Relaxed structures from a DFT study of the asymmetric 75° grain boundary (1 -4 2)/(-1 0 6) in L10 TiAl

They can include metastable forms and reference structures, such as a clean host or a free molecule. Learned potentials proposed many of the starting structures, and made any amorphous part.

A form of the boundary (147 Al and 147 Ti atoms), relaxed in r2SCAN:
294
Lattice="8.5173 0 -0.0082 2.866 17.3446 0.0006 2.9239 7.9879 32.3957" pbc="T T T"
Al 4.259 0 0
Al 8.048 5.793 -0.007
Al 3.304 11.558 0.008
Ti 1.88 4.28 0.285
Ti 5.71 10.035 0.335
Ti 9.475 15.804 0.361
Al 4.25 2.768 0.606
Al 8.048 8.513 0.66
Al 3.341 14.29 0.667
Ti 6.586 1.225 0.944
Ti 1.912 6.999 0.981
Ti 5.692 12.767 0.983
Al 4.253 5.488 1.291
Al 8.049 11.247 1.324
Al 3.324 17.044 1.274
Ti 6.612 3.963 1.605
Ti 1.878 9.737 1.627
Ti 5.706 15.51 1.638
Al 8.958 2.454 1.904
Al 4.268 8.206 1.938
Al 8.048 13.974 1.998
Ti 2.83 0.938 2.185
Ti 6.598 6.683 2.28
Ti 10.434 12.463 2.31
Al 8.972 5.178 2.61
Al 4.274 10.954 2.593
Al 8.025 16.714 2.574
Ti 2.801 3.667 2.871
Ti 10.399 15.198 2.928
Ti 6.638 9.413 2.973
Al 5.163 2.176 3.206
Al 4.276 13.672 3.238
Al 8.97 7.907 3.28
Ti 10.344 17.973 3.483
Ti 2.842 6.362 3.628
Ti 6.605 12.159 3.607
Al 4.247 16.462 3.815
Al 5.181 4.888 3.929
Al 8.976 10.634 3.943
Ti 2.846 9.151 4.138
Ti 7.522 3.338 4.239
Ti 6.583 14.883 4.3
Al 1.346 1.895 4.432
Al 5.209 7.565 4.555
Al 8.976 13.397 4.637
Ti 6.577 17.693 4.721
Ti 7.548 6.075 4.863
Ti 2.856 11.86 4.918
Al 8.915 16.121 5.129
Al 5.204 10.355 5.203
Al 1.357 4.56 5.255
Ti 2.896 14.604 5.415
Ti 3.728 3.13 5.459
Al 6.049 1.569 5.804
Al 9.964 7.363 5.76
Ti 7.56 8.782 5.797
Al 5.206 12.987 5.91
Ti 11.244 17.465 5.967
Ti 7.558 11.579 6.174
Al 5.143 15.919 6.401
Al 6.085 4.329 6.52
Ti 3.661 5.8 6.474
Al 9.925 10.052 6.456
Ti 3.762 8.579 6.606
Al 5.12 18.702 6.83
Ti 8.335 2.933 7.189
Al 5.976 6.912 7.166
Ti 7.41 14.176 7.217
Al 9.92 12.78 7.266
Ti 7.42 17.015 7.329
Al 8.571 5.929 7.36
Al 9.97 15.542 7.467
Ti 3.597 11.107 7.72
Al 2.382 3.806 7.838
Al 5.968 9.873 7.788
Ti 3.876 14.023 7.904
Ti 4.821 2.556 8.067
Al 9.71 18.138 8.337
Ti 3.642 17.13 8.395
Ti 10.201 8.142 8.551
Ti 8.408 10.723 8.562
Ti 4.377 7.978 9.059
Ti 7.492 7.979 9.064
Al 5.889 18.21 9.144
Ti 5.732 12.55 9.347
Al 5.774 15.456 9.284
Ti 6.974 5.183 9.399
Ti 4.189 5.142 9.528
Al 8.438 15.583 9.529
Ti 9.841 5.414 9.661
Al 11.123 15.291 9.778
Al 2.748 12.605 9.925
Al 8.496 12.97 9.937
Ti 7.013 2.64 10.295
Ti 1.477 2.662 10.309
Al 2.897 9.911 10.437
Al 5.907 9.898 10.472
Al 4.284 2.694 10.644
Al 8.734 9.658 10.824
Ti 4.317 17.195 11.112
Ti 7.225 17.346 11.125
Ti 10.016 17.278 11.105
Al 5.777 7.091 11.221
Al 2.844 7.187 11.198
Al 8.555 7.08 11.359
Ti 4.327 14.346 11.515
Ti 7.062 14.515 11.656
Ti 9.86 14.453 11.807
Al 8.487 4.437 11.913
Al 2.82 4.492 11.945
Al 5.722 4.51 11.969
Ti 4.341 11.69 12.107
Ti 7.147 11.741 12.06
Ti 9.974 11.685 12.206
Al 11.413 19.1 12.598
Al 5.69 19.073 12.676
Al 8.605 19.105 12.691
Ti 4.346 8.993 12.768
Ti 7.174 8.951 12.891
Ti 10.057 8.986 13.029
Al 11.41 16.243 13.292
Al 5.695 16.271 13.303
Al 8.523 16.314 13.314
Ti 9.962 6.268 13.549
Ti 4.291 6.301 13.555
Ti 7.117 6.286 13.667
Al 5.689 13.527 13.886
Al 8.495 13.51 13.918
Al 11.43 13.513 13.89
Ti 1.444 3.545 14.211
Ti 4.276 3.586 14.288
Ti 7.125 3.559 14.256
Al 2.951 10.839 14.522
Al 5.735 10.838 14.507
Al 8.545 10.835 14.516
Ti 4.28 18.113 14.873
Ti 7.134 18.149 14.901
Ti 9.994 18.117 14.89
Al 2.927 8.114 15.218
Al 5.706 8.148 15.204
Al 8.569 8.1 15.226
Ti 9.956 15.345 15.498
Ti 4.274 15.384 15.613
Ti 7.114 15.368 15.559
Al 2.859 5.388 15.871
Al 5.694 5.384 15.878
Al 8.573 5.365 15.888
Ti 4.303 12.68 16.218
Ti 7.138 12.669 16.198
Ti 9.973 12.659 16.179
Al 5.703 19.974 16.509
Al 8.582 19.955 16.519
Al 11.417 19.95 16.526
Ti 7.162 9.971 16.838
Ti 10.003 9.955 16.784
Ti 4.32 9.994 16.899
Al 5.707 17.239 17.171
Al 8.57 17.191 17.193
Al 11.349 17.225 17.179
Ti 4.282 7.222 17.507
Ti 7.142 7.19 17.496
Ti 9.996 7.226 17.524
Al 5.731 14.504 17.881
Al 8.541 14.501 17.89
Al 11.325 14.499 17.875
Ti 7.151 21.78 18.141
Ti 10 21.753 18.109
Ti 12.832 21.794 18.186
Al 5.781 11.829 18.479
Al 8.587 11.811 18.511
Al 11.364 11.825 18.499
Ti 7.159 19.053 18.73
Ti 9.985 19.037 18.842
Ti 4.314 19.071 18.848
Al 5.753 9.024 19.083
Al 2.866 9.096 19.105
Al 8.581 9.068 19.094
Ti 4.219 16.353 19.368
Ti 7.102 16.388 19.506
Ti 9.93 16.345 19.629
Al 5.671 6.234 19.706
Al 8.586 6.266 19.721
Al 2.863 6.239 19.799
Ti 4.302 13.654 20.191
Ti 7.129 13.598 20.337
Ti 9.935 13.649 20.29
Al 8.554 20.829 20.428
Al 11.456 20.847 20.452
Al 5.789 20.902 20.484
Ti 4.416 10.886 20.59
Ti 7.214 10.824 20.741
Ti 9.949 10.993 20.882
Al 5.721 18.259 21.038
Al 8.499 18.248 21.176
Al 11.432 18.152 21.199
Ti 7.052 7.992 21.272
Ti 4.26 8.06 21.292
Ti 9.959 8.144 21.285
Al 5.542 15.681 21.573
Al 9.992 22.645 21.753
Al 8.369 15.441 21.925
Al 11.379 15.428 21.96
Ti 7.263 22.699 22.102
Ti 12.799 22.677 22.088
Al 5.78 12.368 22.46
Al 11.528 12.734 22.472
Al 3.154 10.048 22.619
Ti 4.435 19.924 22.736
Al 5.838 9.756 22.868
Ti 10.087 20.197 22.869
Ti 7.302 20.155 22.998
Al 8.502 9.883 23.113
Ti 8.544 12.788 23.05
Al 8.387 7.129 23.253
Ti 6.784 17.36 23.333
Ti 9.899 17.361 23.338
Ti 5.868 14.616 23.835
Ti 4.075 17.197 23.846
Ti 10.634 8.209 24.002
Al 4.566 7.201 24.06
Ti 9.456 22.783 24.33
Ti 10.4 11.316 24.493
Al 8.308 15.466 24.609
Al 11.894 21.533 24.559
Ti 10.679 14.232 24.677
Al 4.306 9.797 24.93
Al 5.705 19.409 25.037
Ti 6.857 8.323 25.068
Al 4.357 12.559 25.131
Ti 6.866 11.163 25.18
Al 8.3 18.427 25.231
Ti 5.941 22.405 25.208
Al 9.156 6.636 25.567
Ti 10.514 16.76 25.791
Al 4.351 15.287 25.941
Ti 10.615 19.539 25.923
Al 8.191 21.01 25.877
Al 9.133 9.42 25.996
Ti 6.718 13.76 26.223
Ti 3.032 7.874 26.43
Al 9.07 12.352 26.487
Ti 6.716 16.557 26.6
Al 4.312 17.976 26.637
Al 8.227 23.77 26.593
Ti 10.548 22.209 26.938
Ti 11.381 10.734 26.982
Al 12.919 20.779 27.142
Al 9.072 14.984 27.194
Al 5.361 9.218 27.268
Ti 11.42 13.479 27.479
Ti 6.728 19.264 27.534
Ti 7.699 7.646 27.676
Al 5.3 11.942 27.76
Al 9.067 17.774 27.842
Al 12.93 23.444 27.965
Ti 7.693 10.456 28.097
Ti 6.754 22.001 28.158
Ti 11.43 16.187 28.259
Al 5.3 14.705 28.454
Al 9.095 20.451 28.468
Al 10.029 8.877 28.582
Ti 7.672 13.18 28.79
Ti 11.434 18.977 28.768
Ti 3.932 7.365 28.914
Al 5.306 17.432 29.117
Al 10 11.666 29.159
Al 9.113 23.163 29.19
Ti 7.638 15.926 29.424
Ti 3.877 10.141 29.469
Ti 11.475 21.672 29.526
Al 6.251 8.625 29.823
Al 10.002 14.385 29.804
Al 5.304 20.16 29.787
Ti 3.842 12.876 30.087
Ti 7.678 18.656 30.117
Ti 11.446 24.401 30.212
Al 6.228 11.365 30.399
Al 10.008 17.133 30.459
Al 5.318 22.884 30.493
Ti 8.57 9.829 30.759
Ti 12.398 15.602 30.77
Ti 7.664 21.376 30.792
Al 10.952 8.295 31.123
Al 6.227 14.092 31.073
Al 10.023 19.851 31.106
Ti 8.584 12.572 31.414
Ti 12.364 18.34 31.416
Ti 7.69 24.114 31.453
Al 10.935 11.049 31.73
Al 6.228 16.825 31.736
Al 10.027 22.57 31.791
Ti 4.801 9.535 32.036
Ti 8.566 15.304 32.062
Ti 12.396 21.059 32.112

A form of the boundary (150 Al and 150 Ti atoms), relaxed in r2SCAN:
300
Lattice="8.5173 0 0.0008 2.866 17.3446 0.0067 -3.4064 5.1249 32.9893" pbc="T T T"
Ti 0 0 0
Ti 7.586 11.562 0.023
Al 6.157 4.263 0.329
Al 9.952 10.041 0.32
Al 5.229 15.822 0.313
Ti 3.814 8.513 0.647
Ti 7.569 14.294 0.649
Ti 8.494 2.737 0.659
Al 2.363 1.235 0.96
Al 6.153 6.997 0.984
Al 9.954 12.78 0.957
Ti 8.52 5.475 1.322
Ti 3.795 11.262 1.27
Ti 7.574 17.04 1.292
Al 2.36 3.956 1.623
Al 6.15 9.736 1.63
Al 9.939 15.515 1.61
Ti 8.496 8.22 1.944
Ti 4.737 2.436 1.951
Ti 3.803 14.004 1.95
Al 7.056 0.918 2.278
Al 2.371 6.689 2.256
Al 6.144 12.47 2.296
Ti 4.703 5.169 2.6
Ti 8.531 10.947 2.604
Ti 3.78 16.756 2.551
Al 7.073 3.65 2.946
Al 2.374 9.431 2.895
Al 6.136 15.202 2.898
Ti 0.9 2.137 3.237
Ti 8.503 13.677 3.224
Ti 4.751 7.897 3.268
Al 3.285 0.631 3.537
Al 2.382 12.156 3.528
Al 7.077 6.397 3.599
Ti 0.951 4.858 3.922
Ti 4.707 10.642 3.891
Ti 8.479 16.441 3.868
Al 3.284 3.382 4.24
Al 7.079 9.12 4.24
Al 2.342 14.946 4.187
Ti 0.93 7.624 4.467
Ti 5.601 1.829 4.619
Ti 4.692 13.366 4.615
Al 10.81 17.687 4.827
Al 3.302 6.062 4.857
Al 7.083 11.874 4.938
Ti 4.686 16.158 5.082
Ti 5.626 4.586 5.183
Ti 9.48 10.328 5.202
Al 7.057 14.596 5.437
Al 7.987 3.018 5.534
Al 3.303 8.829 5.483
Ti 1.881 1.606 5.744
Ti 9.546 13.071 5.711
Al 8.033 5.852 6.117
Ti 5.658 7.273 6.076
Al 3.312 11.452 6.165
Al 7.029 17.339 6.165
Ti 5.642 10.051 6.45
Ti 9.356 15.865 6.519
Ti 1.718 4.301 6.729
Al 8.017 8.535 6.768
Al 3.242 14.382 6.78
Al 4.184 2.851 6.941
Ti 1.882 7.055 6.921
Al 3.235 17.165 7.181
Ti 6.352 1.288 7.488
Al 4.109 5.389 7.497
Al 8.024 11.212 7.525
Ti 6.632 4.189 7.625
Ti 5.483 12.599 7.579
Ti 5.577 15.404 7.605
Al 8.02 13.854 7.745
Ti 1.693 9.572 8.006
Al 0.38 2.358 8.052
Al 4.085 8.371 8.072
Ti 2.006 12.434 8.169
Ti 5.608 18.388 8.294
Ti 8.369 6.693 8.879
Ti 6.474 9.27 8.854
Al 7.486 16.577 8.885
Al 9.963 16.742 9.234
Ti 5.72 6.484 9.291
Ti 2.548 6.548 9.391
Al 4.052 16.609 9.452
Ti 3.907 11.032 9.641
Al 3.979 13.936 9.593
Ti 2.378 3.689 9.714
Ti 5.181 3.765 9.753
Al 9.579 14.197 9.845
Al 6.702 14.123 9.85
Ti -0.44 4.024 9.95
Al 0.967 11.148 10.218
Al 6.699 11.508 10.211
Ti 8.21 18.506 10.606
Ti 2.727 18.63 10.637
Al 4.148 8.422 10.779
Al 1.117 8.475 10.767
Al 5.472 18.598 10.888
Al 6.946 8.228 11.104
Ti 5.52 15.919 11.378
Al 1.08 5.75 11.526
Al 3.999 5.667 11.519
Ti 2.61 15.752 11.478
Ti 8.317 15.844 11.498
Al 6.783 5.668 11.649
Ti 2.549 12.915 11.753
Ti 5.347 13.071 11.945
Ti 8.211 13.056 11.953
Al 6.77 3.013 12.219
Al 1.132 3.077 12.251
Al 3.974 3.069 12.267
Ti 5.374 10.287 12.336
Ti 2.565 10.257 12.42
Ti 8.203 10.285 12.468
Al 9.726 17.685 12.922
Al 4.014 17.648 12.983
Al 6.874 17.683 12.989
Ti 2.586 7.554 13.071
Ti 5.418 7.53 13.224
Ti -0.226 7.571 13.303
Al 1.188 14.79 13.624
Al 3.999 14.826 13.607
Al 6.825 14.85 13.61
Ti -0.299 4.85 13.847
Ti 2.544 4.876 13.873
Ti 5.366 4.849 13.951
Al 1.156 12.099 14.179
Al 3.964 12.093 14.162
Al 6.801 12.1 14.183
Ti 2.597 19.47 14.502
Ti 8.273 19.474 14.526
Ti 5.43 19.505 14.614
Al 1.181 9.417 14.81
Al 3.982 9.415 14.788
Al 6.811 9.432 14.803
Ti 2.585 16.678 15.204
Ti 5.434 16.701 15.191
Ti 8.277 16.693 15.168
Al 1.164 6.694 15.514
Al 3.952 6.712 15.5
Al 6.829 6.675 15.518
Ti 5.401 13.92 15.819
Ti 2.577 13.932 15.914
Ti 8.252 13.938 15.872
Al 6.821 3.939 16.182
Al 1.115 3.965 16.168
Al 3.978 3.955 16.182
Ti -0.269 11.241 16.494
Ti 2.575 11.235 16.469
Ti 5.402 11.234 16.528
Al 1.156 18.531 16.815
Al 3.999 18.515 16.815
Al 6.862 18.504 16.829
Ti -0.275 8.531 17.125
Ti 5.4 8.538 17.083
Ti 2.576 8.55 17.178
Al 1.148 15.795 17.478
Al 4.025 15.758 17.497
Al 6.812 15.775 17.483
Ti -0.3 5.776 17.829
Ti 2.543 5.769 17.806
Ti 5.392 5.792 17.793
Al 1.166 13.038 18.193
Al 3.995 13.054 18.209
Al 6.796 13.052 18.187
Ti 2.547 2.965 18.382
Ti -0.296 2.995 18.471
Ti 5.38 3 18.495
Al 1.176 10.37 18.814
Al 4.013 10.377 18.835
Al 6.821 10.37 18.818
Ti 2.611 17.621 19.046
Ti 5.433 17.594 19.124
Ti 8.276 17.62 19.15
Al 1.152 7.619 19.387
Al 3.978 7.643 19.389
Al 6.788 7.68 19.372
Ti 8.203 14.898 19.694
Ti 2.559 14.939 19.773
Ti 5.39 14.916 19.926
Al 1.103 4.787 20.008
Al 3.963 4.821 20.014
Al -1.749 4.785 20.075
Ti -0.226 12.185 20.529
Ti 5.412 12.213 20.577
Ti 2.602 12.182 20.661
Al 4.003 19.4 20.73
Al 6.845 19.392 20.746
Al 1.207 19.457 20.778
Ti -0.234 9.414 21.044
Ti 2.63 9.398 21.052
Ti 5.428 9.554 21.243
Al 1.194 16.802 21.348
Ti -0.34 6.626 21.499
Ti 5.367 6.718 21.519
Al 6.897 16.72 21.471
Al 3.977 16.803 21.478
Ti 2.457 6.551 21.619
Al 1.031 14.242 21.893
Al 2.505 3.872 22.109
Al 3.829 14.048 22.218
Al 6.86 13.995 22.23
Ti 5.25 3.839 22.36
Ti -0.233 3.963 22.391
Al 1.278 10.962 22.786
Al 7.01 11.322 22.779
Ti 8.417 18.446 23.047
Al 1.275 8.346 23.147
Al -1.602 8.273 23.152
Ti 2.796 18.705 23.244
Ti 5.598 18.781 23.283
Al 3.998 8.533 23.404
Ti 4.07 11.437 23.355
Al 3.925 5.861 23.545
Ti 5.429 15.921 23.606
Ti 2.257 15.985 23.706
Al -1.986 5.728 23.763
Al 0.491 5.893 24.111
Ti 1.503 13.199 24.143
Ti -0.392 15.777 24.118
Ti 2.369 4.081 24.703
Ti 5.971 10.035 24.828
Al 3.892 14.099 24.925
Al 7.597 20.112 24.945
Ti 6.284 12.898 24.991
Al -0.043 8.615 25.251
Ti 2.4 7.066 25.392
Ti 2.494 9.87 25.418
Ti 1.345 18.28 25.372
Al -0.047 11.258 25.472
Al 3.868 17.08 25.5
Ti 1.625 21.181 25.509
Al 4.742 5.304 25.816
Ti 6.095 15.414 26.076
Al 3.793 19.619 26.056
Al 4.735 8.087 26.217
Al -0.04 13.935 26.228
Ti 6.259 18.168 26.268
Ti -1.379 6.605 26.477
Ti 2.335 12.419 26.547
Al 0.948 5.131 26.832
Al 4.664 11.018 26.832
Ti 2.319 15.196 26.921
Al -0.056 16.617 26.88
Ti -1.569 9.399 27.286
Ti 6.096 20.863 27.253
Al 4.674 13.641 27.514
Al -0.01 19.452 27.463
Al 0.92 7.873 27.56
Ti -1.503 12.141 27.795
Ti 2.351 17.884 27.814
Ti 3.291 6.312 27.915
Al 0.894 10.596 28.059
Al 4.675 16.407 28.14
Al -2.833 4.783 28.17
Ti 3.285 9.103 28.382
Ti 2.376 20.641 28.378
Ti 7.047 14.845 28.53
Al 5.635 7.523 28.81
Al 0.898 13.349 28.757
Al 4.693 19.087 28.757
Ti -0.502 6.029 29.129
Ti 3.27 11.828 29.105
Ti 7.026 17.612 29.075
Al 0.9 16.073 29.398
Al 5.595 10.313 29.469
Al 4.692 21.839 29.46
Ti 3.226 14.573 29.729
Ti -0.526 8.792 29.772
Ti 7.077 20.333 29.759
Al 1.841 7.268 30.099
Al 5.603 13.038 30.102
Al 0.904 18.819 30.051
Ti 4.197 5.714 30.446
Ti -0.554 11.522 30.392
Ti 3.274 17.3 30.397
Al 1.833 9.999 30.701
Al 5.606 15.78 30.741
Al 0.921 21.551 30.719
Ti 4.174 8.465 31.047
Ti 3.24 20.034 31.045
Ti -0.519 14.249 31.053
Al -1.962 6.955 31.387
Al 1.827 12.733 31.367
Al 5.617 18.514 31.374
Ti 0.403 5.43 31.705
Ti 4.182 11.207 31.727
Ti -0.543 16.995 31.675
Al -1.977 9.689 32.04
Al 1.824 15.473 32.013
Al 5.614 21.234 32.037
Ti 0.408 8.175 32.348
Ti -0.517 19.732 32.338
Ti 4.163 13.956 32.35
Al 2.748 6.647 32.684
Al -1.975 12.429 32.676
Al 1.82 18.207 32.668
Ti 0.391 10.908 32.974

A form of the boundary (144 Al and 144 Ti atoms), relaxed in r2SCAN:
288
Lattice="8.5173 0 0.0019 2.866 17.3446 0.0071 3.1811 4.7288 31.7991" pbc="T T T"
Al 0 0 0
Al 3.797 5.774 0.015
Ti 6.169 4.268 0.316
Ti 9.923 10.046 0.328
Ti 5.234 15.813 0.308
Al 8.533 2.727 0.627
Al 3.793 8.52 0.649
Al 7.571 14.283 0.643
Ti 2.367 1.213 0.955
Ti 6.15 7.004 0.95
Ti 9.939 12.776 0.971
Al 8.548 5.488 1.267
Al 3.78 11.263 1.303
Al 7.587 17.029 1.279
Ti 6.158 9.735 1.633
Ti 9.912 15.499 1.633
Ti 2.364 3.949 1.673
Al 8.512 8.247 1.933
Al 3.783 14 1.942
Al 4.733 2.479 1.97
Ti 7.075 0.882 2.295
Ti 2.357 6.696 2.292
Ti 6.117 12.47 2.283
Al 4.717 5.175 2.619
Al 8.487 10.968 2.63
Al 3.779 16.755 2.595
Ti 7.142 3.662 2.826
Ti 2.342 9.457 2.879
Ti 6.136 15.209 2.935
Al 0.937 2.101 3.207
Al 4.715 7.885 3.243
Al 8.467 13.695 3.278
Ti 3.331 0.649 3.446
Ti 7.133 6.429 3.474
Ti 2.361 12.188 3.588
Al 4.711 10.714 3.917
Al 8.484 16.396 3.876
Al 9.485 4.885 3.964
Ti 10.847 14.966 4.145
Ti 7.019 9.123 4.312
Al 5.678 1.839 4.503
Ti 3.297 3.336 4.547
Al 9.434 7.705 4.484
Al 4.685 13.409 4.558
Ti 7.063 11.892 4.916
Al 5.782 4.594 5.002
Ti 3.22 6.042 5.06
Al 4.677 16.205 5.092
Al 9.432 10.366 5.206
Ti 8.06 3.049 5.331
Ti 10.709 17.598 5.26
Ti 3.336 8.925 5.396
Al 1.767 1.462 5.661
Al 5.614 7.225 5.818
Al 9.451 13.215 5.769
Ti 6.826 14.639 5.8
Ti 7.023 17.411 5.912
Ti 8.021 6.026 6.049
Ti 3.235 11.741 6.383
Al 5.609 10.171 6.537
Al 9.156 15.726 6.495
Ti 3.198 14.656 6.68
Ti 1.603 4.248 6.991
Al 10.239 7.288 6.954
Al 5.641 12.64 7.178
Ti 6.054 1.565 7.283
Ti 4.491 4.532 7.27
Ti 7.796 8.728 7.344
Al 8.359 11.585 7.382
Al 7.281 4.088 7.569
Al 10.476 9.743 7.636
Al 8.731 1.713 7.657
Al 3.35 1.94 7.65
Ti 4.264 8.321 7.836
Ti 4.754 16.689 7.97
Ti 7.426 16.707 8.436
Ti 10.437 16.686 8.503
Al 6.051 6.411 8.61
Ti 10.104 13.767 8.673
Al 8.702 6.26 8.76
Al 3.013 6.195 8.856
Ti 7.33 13.807 8.905
Ti 4.395 13.929 9.043
Ti 4.136 10.961 9.238
Ti 6.953 10.901 9.501
Al 5.798 3.593 9.554
Al 3.006 3.684 9.565
Al 8.821 3.658 9.652
Ti 9.831 11.135 9.69
Ti 10.163 8.322 10.031
Al 8.825 18.332 10.125
Al 5.931 18.33 10.189
Al 11.713 18.322 10.218
Ti 7.29 8.214 10.295
Ti 4.47 8.274 10.383
Al 5.906 15.643 10.614
Al 8.785 15.575 10.64
Al 11.588 15.598 10.697
Ti 4.512 5.534 10.978
Ti 7.304 5.524 11.093
Ti 10.126 5.585 11.077
Al 5.789 12.823 11.192
Al 8.597 12.896 11.234
Al 11.465 12.865 11.196
Ti 1.646 2.784 11.832
Ti 4.481 2.806 11.81
Ti 7.3 2.795 11.787
Al 2.954 10.147 11.832
Al 5.787 10.148 11.874
Al 8.622 10.109 11.877
Ti 7.349 17.369 12.338
Ti 10.199 17.353 12.334
Ti 4.525 17.37 12.461
Al 3.009 7.438 12.571
Al 5.878 7.405 12.602
Al 8.728 7.448 12.574
Ti 4.432 14.626 12.868
Ti 7.274 14.651 12.925
Ti 10.109 14.657 13.011
Al 3.053 4.689 13.3
Al 5.869 4.675 13.312
Al 8.717 4.663 13.316
Ti 7.218 11.941 13.545
Ti 10.065 11.934 13.469
Ti 4.396 11.952 13.599
Al 5.92 19.212 14.017
Al 8.746 19.201 14.005
Al 11.565 19.206 14.014
Ti 4.434 9.243 14.143
Ti 7.284 9.239 14.192
Ti 10.12 9.265 14.255
Al 8.711 16.467 14.639
Al 5.887 16.442 14.656
Al 11.564 16.445 14.653
Ti 10.135 6.536 14.824
Ti 4.452 6.542 14.899
Ti 7.299 6.517 14.863
Al 5.851 13.748 15.257
Al 8.689 13.727 15.263
Al 11.524 13.73 15.265
Ti 4.445 3.766 15.527
Ti 7.271 3.756 15.54
Ti 10.115 3.773 15.545
Al 3.027 11.043 15.898
Al 5.86 11.017 15.912
Al 8.704 11.057 15.896
Ti 4.449 18.3 16.263
Ti 7.294 18.317 16.269
Ti 10.119 18.308 16.281
Al 3.041 8.343 16.543
Al 5.875 8.346 16.545
Al 8.713 8.325 16.551
Ti 10.113 15.532 16.909
Ti 7.266 15.556 16.945
Ti 4.43 15.538 16.984
Al 3 5.628 17.155
Al 5.853 5.606 17.169
Al 8.677 5.631 17.152
Ti 4.444 12.808 17.553
Ti 7.281 12.834 17.616
Ti 10.131 12.83 17.665
Al 3 2.867 17.794
Al 5.818 2.873 17.803
Al 8.645 2.861 17.791
Ti 10.169 10.121 18.209
Ti 4.499 10.139 18.339
Ti 7.346 10.132 18.263
Al 5.848 17.41 18.492
Al 8.695 17.398 18.496
Al 11.511 17.384 18.508
Ti 4.456 7.416 18.797
Ti 7.29 7.422 18.883
Ti 10.132 7.448 18.94
Al 5.837 14.626 19.234
Al 11.555 14.635 19.237
Al 8.686 14.668 19.206
Ti 10.039 4.703 19.347
Ti 4.365 4.721 19.474
Ti 7.216 4.705 19.47
Al 8.778 11.926 19.934
Al 5.943 11.964 19.931
Al 11.611 11.926 19.976
Ti 7.265 19.279 20.021
Ti 10.084 19.267 19.998
Ti 12.918 19.289 19.976
Al 3.1 9.209 20.612
Al 5.968 9.177 20.574
Al 8.776 9.251 20.616
Ti 4.438 16.488 20.731
Ti 7.261 16.55 20.715
Ti 10.052 16.539 20.831
Al 2.976 6.475 21.111
Al 8.658 6.43 21.194
Al 5.78 6.498 21.168
Ti 10.094 13.799 21.425
Ti 7.275 13.86 21.513
Al 8.634 3.744 21.619
Al 2.851 3.751 21.59
Al 5.739 3.741 21.683
Ti 4.402 13.751 21.777
Ti 4.733 10.939 22.118
Al 5.744 18.415 22.156
Al 11.558 18.389 22.243
Ti 7.611 11.172 22.307
Al 8.766 18.48 22.254
Ti 10.429 11.113 22.571
Ti 10.169 8.145 22.765
Ti 7.235 8.267 22.903
Al 5.862 15.814 23.048
Al 11.551 15.878 22.952
Ti 4.461 8.306 23.135
Al 8.514 15.662 23.198
Ti 4.127 5.387 23.305
Ti 7.138 5.366 23.372
Ti 9.811 5.384 23.838
Ti 10.3 13.753 23.972
Al 4.088 12.33 24.172
Al 7.283 17.985 24.239
Al 11.214 20.134 24.158
Al 5.834 20.36 24.151
Al 6.205 10.489 24.426
Ti 6.768 13.345 24.464
Ti 10.073 17.542 24.538
Ti 8.511 20.509 24.525
Al 8.923 9.434 24.63
Ti 12.962 17.825 24.817
Al 4.325 14.785 24.854
Ti 11.366 7.417 25.128
Al 5.409 6.347 25.313
Al 8.955 11.902 25.271
Ti 11.329 10.332 25.425
Ti 6.543 16.048 25.759
Ti 7.541 4.662 25.896
Ti 7.738 7.434 26.008
Al 5.114 8.858 26.039
Al 8.95 14.848 25.99
Al 12.797 20.612 26.147
Ti 11.228 13.149 26.412
Ti 3.856 4.475 26.548
Ti 6.504 19.025 26.477
Al 5.132 11.707 26.602
Al 9.888 5.869 26.716
Ti 11.344 16.032 26.748
Al 8.782 17.479 26.806
Ti 7.501 10.181 26.892
Al 9.88 8.665 27.25
Al 5.13 14.368 27.324
Ti 11.267 18.738 27.261
Al 8.886 20.234 27.306
Ti 7.546 12.95 27.496
Ti 3.717 7.107 27.663
Al 5.08 17.189 27.844
Al 6.081 5.678 27.933
Al 9.853 11.359 27.891
Ti 12.204 9.885 28.22
Ti 7.431 15.645 28.334
Ti 11.233 21.424 28.362
Al 6.098 8.378 28.53
Al 9.849 14.189 28.565
Al 13.628 19.973 28.601
Ti 8.429 6.864 28.873
Ti 12.222 12.616 28.929
Ti 7.422 18.411 28.982
Al 10.785 5.319 29.213
Al 6.077 11.105 29.178
Al 9.847 16.898 29.189
Ti 8.448 9.603 29.525
Ti 12.207 15.378 29.516
Ti 7.489 21.192 29.513
Al 9.832 19.594 29.838
Al 10.781 8.073 29.866
Al 6.052 13.827 29.875
Ti 12.2 18.124 30.135
Ti 4.653 6.575 30.175
Ti 8.407 12.339 30.175
Al 6.977 5.045 30.529
Al 10.784 10.81 30.505
Al 6.016 16.586 30.541
Ti 4.626 9.298 30.837
Ti 8.414 15.069 30.858
Ti 12.198 20.86 30.853
Al 6.993 7.79 31.166
Al 10.772 13.554 31.159
Al 6.031 19.347 31.181
Ti 9.33 6.26 31.5
Ti 4.642 12.027 31.48
Ti 8.396 17.806 31.492
Al 10.767 16.3 31.793
